Relaxed structures: Ia-3 In2O3(110) on Fm-3m HfO2(110)

1 cell of In2O3(110) on 4 of HfO2(110), with [1-11] along [1-1-1]; the film is strained by −0.7% and −0.7% in the plane and +0.9% along its normal. The learned potential PET-MAD placed the film on the substrate, for up to three pairs of terminations. DFT then relaxed up to 6 Å on each side of the interface, with the rest of the substrate held and the rest of the film rigid, and the same atoms of each slab alone.

The interface (44 Hf, 48 In and 160 O atoms), relaxed in r2SCAN+rVV10:
252
Lattice="7.1247 5.0379 0 -7.1247 5.0379 0 0 0 53.76" pbc="T T F"
O -5.343 3.824 6.966
O -1.781 3.824 6.966
O 1.782 3.824 6.966
O 5.344 3.824 6.966
O -5.343 6.25 6.969
O -1.781 6.25 6.969
O 1.782 6.25 6.969
O 5.344 6.25 6.969
Hf -3.561 5.034 7.224
Hf 0.001 5.034 7.224
Hf 3.563 5.034 7.224
Hf 0.001 10.072 7.224
Hf -1.779 2.517 8.621
Hf 1.783 2.517 8.621
Hf -1.779 7.555 8.621
Hf 1.783 7.555 8.621
O 0.001 1.262 8.794
O -3.56 3.763 8.793
O 0.002 3.763 8.793
O 3.564 3.763 8.793
O -3.561 6.3 8.794
O 0.001 6.3 8.794
O 3.563 6.3 8.794
O 0.002 8.801 8.793
Hf -0.001 0 10.645
O -1.78 1.263 10.574
O 1.782 1.262 10.574
O -5.343 3.783 10.573
O -1.781 3.783 10.573
O 1.782 3.783 10.573
O 5.344 3.783 10.573
Hf -3.563 5.038 10.645
Hf -0.001 5.038 10.645
Hf 3.561 5.038 10.645
O -1.78 6.3 10.574
O 1.782 6.3 10.574
O 0 1.26 12.359
Hf -1.781 2.519 12.359
Hf 1.781 2.519 12.359
O -3.562 3.779 12.359
O 0 3.779 12.359
O 3.562 3.779 12.359
O -3.562 6.297 12.359
O 0 6.297 12.359
O 3.562 6.297 12.359
Hf -1.781 7.557 12.359
Hf 1.781 7.557 12.359
O 0 8.816 12.359
Hf 0 0 14.14
O -1.781 1.259 14.14
O 1.781 1.259 14.14
O -5.344 3.778 14.14
O -1.781 3.779 14.14
O 1.781 3.779 14.14
O 5.344 3.778 14.14
Hf -3.562 5.038 14.14
Hf 0 5.038 14.14
Hf 3.562 5.038 14.14
O -1.781 6.297 14.14
O 1.781 6.297 14.14
O 0 1.26 15.921
Hf -1.781 2.519 15.921
Hf 1.781 2.519 15.921
O -3.562 3.779 15.921
O 0 3.779 15.921
O 3.562 3.779 15.921
O -3.562 6.297 15.921
O 0 6.297 15.921
O 3.562 6.297 15.921
Hf -1.781 7.557 15.921
Hf 1.781 7.557 15.921
O 0 8.816 15.921
Hf 0 0 17.703
O -1.781 1.259 17.703
O 1.781 1.259 17.703
O -5.344 3.778 17.703
O -1.781 3.779 17.703
O 1.781 3.779 17.703
O 5.344 3.778 17.703
Hf -3.562 5.038 17.703
Hf 0 5.038 17.703
Hf 3.562 5.038 17.703
O -1.781 6.297 17.703
O 1.781 6.297 17.703
O 0 1.26 19.484
Hf -1.781 2.519 19.484
Hf 1.781 2.519 19.484
O -3.562 3.779 19.484
O 0 3.779 19.484
O 3.562 3.779 19.484
O -3.562 6.297 19.484
O 0 6.297 19.484
O 3.562 6.297 19.484
Hf -1.781 7.557 19.484
Hf 1.781 7.557 19.484
O 0 8.816 19.484
Hf 0.05 0.043 21.211
Hf -0.044 5.096 21.232
O -1.849 1.397 21.303
O 1.843 1.396 21.265
O -5.362 3.901 21.27
O -1.732 3.893 21.309
O 1.624 3.917 21.337
O 5.46 3.932 21.273
Hf 3.567 4.996 21.306
Hf -3.574 5.059 21.29
O -1.855 6.431 21.27
O 1.852 6.43 21.297
O 3.544 3.457 22.681
O 0.023 1.123 22.98
O -3.542 3.61 23.016
O -0.016 6.096 23.021
Hf -1.81 2.467 23.087
Hf 1.742 2.574 23.134
Hf 1.838 7.493 23.077
Hf -1.767 7.594 23.073
O -3.634 6.141 23.18
O 3.589 6.103 23.187
O 0.124 8.635 23.187
O -0.136 3.593 23.366
O 5.212 4.1 24.471
O 1.935 4.039 24.648
Hf -0.01 10.029 24.718
Hf -0.005 5.013 24.898
Hf -3.582 5.212 24.928
O 1.608 6.443 24.884
O -1.67 6.527 24.875
O -1.552 1.421 25.028
O 1.59 1.437 25.048
O -5.152 3.94 25.027
Hf 3.564 5.198 25.044
O -2.005 4.01 25.184
O 3.703 3.799 26.606
In 1.568 7.605 26.632
O -0.178 9.102 26.587
O 0.161 3.562 26.66
In -1.755 2.593 26.778
O 3.454 6.495 26.772
In -1.746 7.543 26.753
In 1.973 2.539 26.882
O -3.476 6.069 26.875
O -0.05 6.216 26.992
O -2.034 3.994 28.412
In 3.833 5.025 28.4
O -1.456 1.245 28.482
In 0.024 4.752 28.535
O 1.884 8.546 28.451
O 1.481 1.246 28.637
In 0.013 9.79 28.618
O 2.029 3.969 28.73
In -3.788 5.112 28.795
O -1.792 8.506 28.751
O 0.12 6.271 30.034
In -2.01 2.573 30.134
O 3.418 6.175 30.126
O -3.395 6.638 30.298
In 1.785 2.565 30.354
O -0.153 3.532 30.431
In 1.801 7.601 30.396
In -1.521 7.59 30.631
O -3.645 3.899 30.696
O 0.187 9.026 30.65
In 0.251 5.077 31.928
O 1.542 1.147 32.013
O -1.707 1.611 32.016
O 2.111 3.886 32.068
In -3.55 5.413 32.173
In 3.574 5.424 32.174
O 5.04 3.884 32.279
O -1.515 6.183 32.336
O 1.732 6.649 32.33
In 6.899 5.081 32.42
In 1.556 2.57 33.74
O -3.455 3.888 33.658
O -0.143 3.991 33.725
O 0.17 8.561 33.921
In -1.769 2.562 33.983
O -3.706 6.637 34.047
In -1.767 7.599 33.984
O 3.732 6.168 34.243
In 2.032 7.59 34.226
O -0.083 1.234 34.31
In -3.311 5.08 35.547
O 1.855 3.512 35.637
O 5.106 3.977 35.632
O -1.452 6.276 35.688
In 0.014 4.737 35.794
In 0.016 9.786 35.793
O 1.479 6.274 35.898
O -1.831 3.511 35.95
O -5.077 3.977 35.954
In 3.339 5.083 36.04
O 0.107 1.233 37.278
O -3.707 6.168 37.344
In -2.007 7.592 37.358
O 3.732 6.641 37.539
In 1.794 2.561 37.603
In 1.795 7.6 37.603
O -0.144 8.559 37.666
In -1.529 2.569 37.847
O 3.481 3.889 37.927
O 0.173 3.992 37.863
In -6.874 5.077 39.166
O -5.014 3.886 39.307
O 1.542 6.185 39.251
O -1.707 6.649 39.255
In -3.55 5.424 39.413
In 3.575 5.413 39.412
O -2.085 3.884 39.517
O -1.515 1.146 39.574
O 1.732 1.611 39.569
In -0.225 5.081 39.659
O 3.67 3.888 40.896
In 1.556 7.608 40.979
O -0.143 9.029 40.963
In -1.767 2.561 41.222
O 0.17 3.523 41.159
In -1.769 7.6 41.222
O 3.419 6.637 41.285
In 2.032 2.552 41.465
O -3.393 6.168 41.481
O -0.083 6.272 41.548
In 3.824 5.069 42.755
O -1.428 1.244 42.912
O -2.029 3.988 42.871
O 1.876 8.561 42.862
In 0.016 4.748 43.023
In 0.02 9.776 42.987
O 1.484 1.248 43.178
O 2.043 3.98 43.186
O -1.828 8.547 43.19
In -3.794 5.094 43.256
O 3.421 6.223 44.469
O 0.066 6.309 44.496
In -2.011 2.575 44.588
O -3.4 6.699 44.755
In 1.797 7.605 44.845
In 1.789 2.594 44.9
O -0.152 3.511 44.89
O 0.205 9.043 45.023
In -1.53 7.632 45.148
O -3.647 3.898 45.176
In 0.324 5.144 46.338
O -1.808 1.684 46.526
O 2.056 3.951 46.484
In 3.551 5.426 46.485
In -3.534 5.474 46.513
In -0.317 0.251 46.578
O -5.519 6.069 46.624
O 5.139 3.994 46.699
O -1.564 5.921 46.802
O 1.806 6.669 46.772

The strained slab of Ia-3 In2O3(110) alone (48 In and 72 O atoms), relaxed in r2SCAN+rVV10:
120
Lattice="7.1247 5.0379 0 -7.1247 5.0379 0 0 0 33.6" pbc="T T F"
O 3.717 3.847 6.636
O -0.063 8.916 6.691
O 0.147 3.197 6.84
O 3.446 6.831 6.833
In 1.494 7.536 6.919
In -1.773 7.574 7.047
In -1.771 2.574 7.053
In 2.11 2.571 7.228
O -3.415 6.197 7.178
O -0.089 6.214 7.169
In 3.795 5.087 8.38
O -1.492 1.205 8.62
O -2.012 4.007 8.575
In 0.014 4.737 8.656
O 1.905 8.569 8.668
In 0.02 9.764 8.722
O 1.462 1.232 8.877
O 2.017 4.013 8.878
O -1.825 8.58 8.949
In -3.774 5.13 8.976
O 3.417 6.166 10.24
O 0.116 6.262 10.188
In -2.014 2.551 10.311
In 1.781 2.569 10.543
O -3.396 6.659 10.489
O -0.155 3.522 10.584
In 1.805 7.603 10.575
In -1.516 7.604 10.795
O 0.185 9.026 10.814
O -3.614 3.898 10.868
In 0.251 5.075 12.094
O 1.542 1.145 12.179
O -1.707 1.609 12.182
O 2.111 3.884 12.234
In -3.549 5.411 12.339
In 3.575 5.422 12.34
O 5.041 3.882 12.445
O -1.515 6.181 12.501
O 1.733 6.647 12.496
In 6.9 5.079 12.586
O -3.455 3.886 13.823
In 1.556 2.568 13.906
O -0.143 3.989 13.891
In -1.768 2.56 14.149
In -1.767 7.597 14.149
O 0.17 8.559 14.087
O -3.706 6.635 14.213
O 3.732 6.166 14.408
In 2.033 7.588 14.392
O -0.083 1.232 14.476
In -3.31 5.078 15.712
O 1.855 3.51 15.803
O 5.106 3.975 15.797
O -1.452 6.274 15.854
In 0.014 4.735 15.96
In 0.016 9.784 15.959
O -1.83 3.509 16.116
O -5.076 3.975 16.12
O 1.479 6.272 16.064
In 3.34 5.081 16.206
O 0.107 1.231 17.444
O -3.707 6.166 17.509
In -2.006 7.59 17.524
O 3.733 6.639 17.704
In 1.795 2.559 17.769
In 1.795 7.598 17.768
O -0.143 8.557 17.832
In -1.528 2.567 18.013
O 0.174 3.99 18.029
O 3.482 3.887 18.093
In -6.873 5.075 19.332
O 1.542 6.183 19.417
O -1.707 6.647 19.421
O -5.013 3.884 19.473
In -3.55 5.422 19.578
In 3.576 5.411 19.578
O -1.515 1.144 19.74
O 1.733 1.609 19.735
O -2.084 3.882 19.683
In -0.225 5.079 19.825
O 3.67 3.886 21.062
In 1.556 7.606 21.145
O -0.143 9.027 21.129
O 0.17 3.522 21.325
In -1.767 2.559 21.388
In -1.768 7.598 21.387
O 3.419 6.635 21.451
In 2.033 2.55 21.63
O -3.392 6.166 21.647
O -0.083 6.27 21.714
In 3.825 5.067 22.921
O -2.029 3.986 23.036
O 1.876 8.559 23.028
O -1.427 1.242 23.078
In 0.017 4.746 23.189
In 0.021 9.774 23.153
O 1.484 1.246 23.344
O 2.044 3.978 23.351
In -3.794 5.092 23.421
O -1.828 8.545 23.356
O 3.422 6.221 24.634
O 0.066 6.307 24.662
In -2.01 2.573 24.754
O -3.399 6.697 24.921
In 1.798 7.603 25.011
In 1.789 2.591 25.066
O -0.151 3.509 25.055
O 0.205 9.041 25.188
O -3.647 3.896 25.341
In -1.53 7.63 25.314
In 0.325 5.142 26.503
O 2.056 3.949 26.649
In -0.316 0.249 26.744
O -1.807 1.682 26.692
In 3.551 5.425 26.65
In -3.534 5.472 26.679
O -5.518 6.067 26.789
O 5.14 3.992 26.864
O 1.807 6.667 26.938
O -1.564 5.919 26.968

The interface (44 Hf, 48 In and 160 O atoms), relaxed in r2SCAN+rVV10:
252
Lattice="7.1247 5.0379 0 -7.1247 5.0379 0 0 0 53.76" pbc="T T F"
O -5.343 3.824 6.912
O -1.781 3.824 6.912
O 1.782 3.824 6.912
O 5.344 3.824 6.912
O -5.343 6.25 6.915
O -1.781 6.25 6.915
O 1.782 6.25 6.915
O 5.344 6.25 6.915
Hf -3.561 5.034 7.17
Hf 0.001 5.034 7.17
Hf 3.563 5.034 7.17
Hf 0.001 10.072 7.17
Hf -1.779 2.517 8.567
Hf 1.783 2.517 8.567
Hf -1.779 7.555 8.567
Hf 1.783 7.555 8.567
O 0.001 1.262 8.739
O -3.56 3.763 8.738
O 0.002 3.763 8.738
O 3.564 3.763 8.738
O -3.561 6.3 8.739
O 0.001 6.3 8.739
O 3.563 6.3 8.739
O 0.002 8.801 8.738
O -1.78 1.263 10.52
O 1.782 1.262 10.52
O -5.343 3.783 10.519
O -1.781 3.783 10.519
O 1.782 3.783 10.519
O 5.344 3.783 10.519
O -1.78 6.3 10.52
O 1.782 6.3 10.52
Hf -0.001 0 10.591
Hf -3.563 5.038 10.591
Hf -0.001 5.038 10.591
Hf 3.561 5.038 10.591
O 0 1.26 12.305
Hf -1.781 2.519 12.305
Hf 1.781 2.519 12.305
O -3.562 3.779 12.305
O 0 3.779 12.305
O 3.562 3.779 12.305
O -3.562 6.297 12.305
O 0 6.297 12.305
O 3.562 6.297 12.305
Hf -1.781 7.557 12.305
Hf 1.781 7.557 12.305
O 0 8.816 12.305
Hf 0 0 14.086
O -1.781 1.259 14.086
O 1.781 1.259 14.086
O -5.344 3.778 14.086
O -1.781 3.779 14.086
O 1.781 3.779 14.086
O 5.344 3.778 14.086
Hf -3.562 5.038 14.086
Hf 0 5.038 14.086
Hf 3.562 5.038 14.086
O -1.781 6.297 14.086
O 1.781 6.297 14.086
O 0 1.26 15.867
Hf -1.781 2.519 15.867
Hf 1.781 2.519 15.867
O -3.562 3.779 15.867
O 0 3.779 15.867
O 3.562 3.779 15.867
O -3.562 6.297 15.867
O 0 6.297 15.867
O 3.562 6.297 15.867
Hf -1.781 7.557 15.867
Hf 1.781 7.557 15.867
O 0 8.816 15.867
Hf 0 0 17.648
O -1.781 1.259 17.648
O 1.781 1.259 17.648
O -5.344 3.778 17.648
O -1.781 3.779 17.648
O 1.781 3.779 17.648
O 5.344 3.778 17.648
Hf -3.562 5.038 17.648
Hf 0 5.038 17.648
Hf 3.562 5.038 17.648
O -1.781 6.297 17.648
O 1.781 6.297 17.648
O 0 1.26 19.43
Hf -1.781 2.519 19.43
Hf 1.781 2.519 19.43
O -3.562 3.779 19.43
O 0 3.779 19.43
O 3.562 3.779 19.43
O -3.562 6.297 19.43
O 0 6.297 19.43
O 3.562 6.297 19.43
Hf -1.781 7.557 19.43
Hf 1.781 7.557 19.43
O 0 8.816 19.43
O 1.762 6.453 21.147
Hf -0.017 0.021 21.234
O 1.793 1.424 21.214
O -1.757 3.939 21.179
O 5.314 3.942 21.169
Hf -3.539 5.068 21.23
Hf 0.032 5.073 21.184
Hf 3.526 5.065 21.183
O -1.748 1.41 21.278
O -5.33 3.935 21.323
O 1.775 3.921 21.251
O -1.801 6.455 21.26
O 3.415 6.196 22.943
O 0.131 1.117 23.043
Hf -1.713 2.511 23.04
O 3.556 3.668 23.05
O -3.638 6.147 23.039
O 0.098 6.177 22.97
Hf -1.839 7.547 23.03
Hf 1.768 7.604 23.039
Hf 1.802 2.428 23.092
O -3.376 3.667 23.118
O 0.011 3.666 23.092
O -0.168 8.705 23.053
O -5.349 3.994 24.516
O 5.285 6.3 24.6
Hf 0.034 5.074 24.725
Hf 3.538 5.113 24.685
O -1.725 6.313 24.662
Hf 7.101 5.026 24.847
O 1.75 6.442 24.81
O 1.847 1.306 24.904
Hf -3.547 4.972 24.876
O 5.208 3.855 25.044
O 1.785 3.873 25.077
O -1.629 3.851 25.158
O -0.185 1.372 26.557
O 3.603 5.888 26.614
In -1.572 7.445 26.566
O 0.242 8.757 26.648
In 1.794 2.282 26.724
O -3.824 3.687 26.715
O -3.361 6.323 26.739
In 1.776 7.278 26.748
In -1.984 2.476 26.794
O -0.029 5.904 26.755
O 1.874 3.728 28.187
In 6.881 5.03 28.289
O -1.986 8.594 28.289
O -1.62 4.04 28.397
In -3.56 4.996 28.453
In 3.561 5.05 28.558
O -5.485 5.99 28.567
In 0.212 5.033 28.721
O 5.255 6.358 28.801
O 1.9 6.466 28.76
In 2.011 2.486 30.054
O -3.825 3.603 30.12
O -3.244 6.329 30.179
O 0.051 9.105 30.153
In -1.783 2.844 30.275
In -1.797 7.868 30.319
O -0.33 6.341 30.4
O 0.254 3.61 30.451
O 3.471 4.06 30.475
In 1.532 7.544 30.553
O -1.694 1.31 31.771
O 1.617 1.412 31.838
In -3.808 5.03 31.853
O 1.93 5.983 32.034
In -0.007 5.02 32.096
In -0.008 10.059 32.096
O -1.945 4.058 32.16
In 3.793 5.011 32.339
O -1.632 8.628 32.355
O 1.677 8.732 32.423
In -1.55 2.502 33.659
O -3.509 5.972 33.75
O -0.258 6.436 33.744
O 0.308 3.697 33.801
In 1.774 2.159 33.907
In 1.777 7.207 33.906
O 3.24 3.696 34.011
O -0.07 0.932 34.063
O 3.809 6.436 34.067
In -2.025 7.543 34.153
O 1.868 8.73 35.391
O -1.947 3.589 35.456
In -0.246 5.014 35.471
O 5.493 4.062 35.652
In -3.57 5.02 35.716
In 3.555 5.021 35.715
O 1.617 5.981 35.779
O 1.934 1.414 35.976
In -6.893 5.029 35.96
O -1.883 6.348 36.04
In 2.011 7.537 37.279
O 3.303 3.606 37.364
O 0.053 4.07 37.368
O 3.871 6.345 37.42
In -1.79 2.845 37.526
In -1.789 7.873 37.525
O -0.324 1.305 37.63
O -3.632 4.07 37.682
O 0.245 8.643 37.687
In 1.535 2.502 37.772
O -1.694 6.348 39.009
In 3.317 5.03 39.092
O 1.617 6.45 39.076
In -0.008 5.021 39.335
O -5.194 5.983 39.272
In -0.007 10.058 39.335
O 5.179 4.058 39.398
O -1.632 3.59 39.594
In -3.332 5.011 39.578
O 1.677 3.693 39.661
In -1.55 7.54 40.898
O -0.258 1.398 40.983
O 3.615 5.972 40.988
O 0.308 8.735 41.039
In 1.777 2.169 41.145
In 1.774 7.197 41.145
O -3.885 3.696 41.249
O -0.07 5.97 41.301
O -3.316 6.436 41.306
In -2.025 2.505 41.391
O 1.835 3.684 42.617
In 6.867 5.013 42.686
O -1.96 8.631 42.673
O -1.624 4.055 42.905
In -3.556 5.01 42.94
In 3.542 5.014 42.905
O -5.504 5.957 42.999
In 0.236 5.031 43.173
O 1.935 6.453 43.245
O 5.236 6.351 43.301
In 1.997 2.451 44.508
O 0.048 9.075 44.536
O -3.789 3.565 44.611
O -3.24 6.347 44.608
In -1.789 2.84 44.832
O 3.443 4.048 44.813
In -1.796 7.893 44.762
O 0.234 3.568 44.91
O -0.284 6.378 44.861
In 1.554 7.533 45.104
O -1.679 1.375 46.339
O 1.649 1.397 46.325
In -3.882 5.014 46.264
In -0.001 0.011 46.436
In -0.003 5.007 46.444
O -1.919 4.374 46.645
In 3.857 5.086 46.564
O 1.9 5.795 46.642
O -1.715 8.736 46.796
O 1.633 8.778 46.852

The strained slab of Ia-3 In2O3(110) alone (48 In and 72 O atoms), relaxed in r2SCAN+rVV10:
120
Lattice="7.1247 5.0379 0 -7.1247 5.0379 0 0 0 33.6" pbc="T T F"
O -0.215 1.661 6.632
O 3.54 5.951 6.668
O 0.211 8.618 6.748
O -3.38 6.547 6.803
In 1.757 2.1 6.936
O 0.028 5.897 6.918
In 1.796 7.187 6.947
In -1.461 7.322 6.86
O -3.836 3.623 6.966
In -2.103 2.431 7.106
O 1.871 3.677 8.259
In 6.875 4.984 8.282
O -1.985 8.606 8.408
O -1.622 4.062 8.548
In -3.56 4.985 8.536
In 3.549 5.01 8.59
O -5.503 5.92 8.681
In 0.234 5.002 8.85
O 5.28 6.307 8.942
O 1.926 6.394 8.966
In 2.021 2.486 10.18
O 0.049 9.111 10.241
O -3.822 3.601 10.251
O -3.258 6.33 10.257
In -1.792 2.831 10.41
In -1.795 7.88 10.444
O -0.349 6.336 10.527
O 0.256 3.59 10.566
O 3.474 4.057 10.573
In 1.523 7.548 10.677
O -1.694 1.305 11.886
O 1.617 1.408 11.953
In -3.808 5.025 11.969
O 1.93 5.978 12.149
In -0.007 5.016 12.212
In -0.008 10.055 12.211
O -1.945 4.053 12.275
In 3.793 5.007 12.454
O -1.632 8.623 12.471
O 1.677 8.727 12.538
In -1.55 2.497 13.775
O 0.308 3.692 13.916
O -3.509 5.967 13.865
O -0.258 6.431 13.86
In 1.774 2.154 14.022
In 1.777 7.203 14.021
O 3.24 3.691 14.126
O -0.07 0.927 14.178
O 3.809 6.431 14.183
In -2.025 7.538 14.268
O 1.868 8.725 15.507
O -1.947 3.585 15.572
In -0.246 5.009 15.586
O 5.493 4.058 15.767
In -3.57 5.016 15.831
In 3.555 5.016 15.831
O 1.617 5.976 15.894
O 1.934 1.409 16.092
In -6.893 5.024 16.075
O -1.883 6.343 16.155
In 2.011 7.532 17.395
O 3.303 3.602 17.48
O 0.053 4.066 17.483
O 3.871 6.34 17.535
In -1.79 2.841 17.641
In -1.789 7.868 17.64
O -0.324 1.3 17.746
O -3.632 4.065 17.797
O 0.245 8.638 17.802
In 1.535 2.498 17.887
O -1.694 6.343 19.125
In 3.317 5.025 19.207
O 1.617 6.446 19.192
In -0.008 5.017 19.45
O -5.194 5.978 19.388
O 5.179 4.053 19.514
In -0.007 10.054 19.45
O -1.632 3.585 19.709
In -3.332 5.007 19.693
O 1.677 3.689 19.777
In -1.55 7.535 21.013
O -0.258 1.393 21.098
O 3.615 5.967 21.104
O 0.308 8.73 21.155
In 1.777 2.164 21.26
In 1.774 7.192 21.261
O -3.885 3.691 21.365
O -0.07 5.965 21.417
O -3.316 6.431 21.421
In -2.025 2.5 21.507
O 1.835 3.679 22.733
In 6.867 5.009 22.801
O -1.96 8.626 22.789
O -1.624 4.051 23.02
In 3.542 5.01 23.02
In -3.556 5.005 23.055
O -5.504 5.953 23.115
In 0.236 5.026 23.288
O 5.236 6.346 23.417
O 1.935 6.448 23.36
In 1.997 2.446 24.624
O -3.789 3.56 24.726
O -3.24 6.343 24.724
O 0.048 9.07 24.652
In -1.789 2.835 24.948
O 3.443 4.043 24.929
In -1.796 7.888 24.877
O 0.234 3.563 25.026
O -0.284 6.373 24.976
In 1.554 7.528 25.22
O 1.649 1.392 26.44
In -3.882 5.01 26.379
O -1.679 1.37 26.455
In -0.001 0.006 26.552
In -0.003 5.002 26.559
In 3.857 5.082 26.68
O -1.919 4.369 26.761
O 1.9 5.79 26.757
O -1.715 8.732 26.912
O 1.633 8.773 26.968
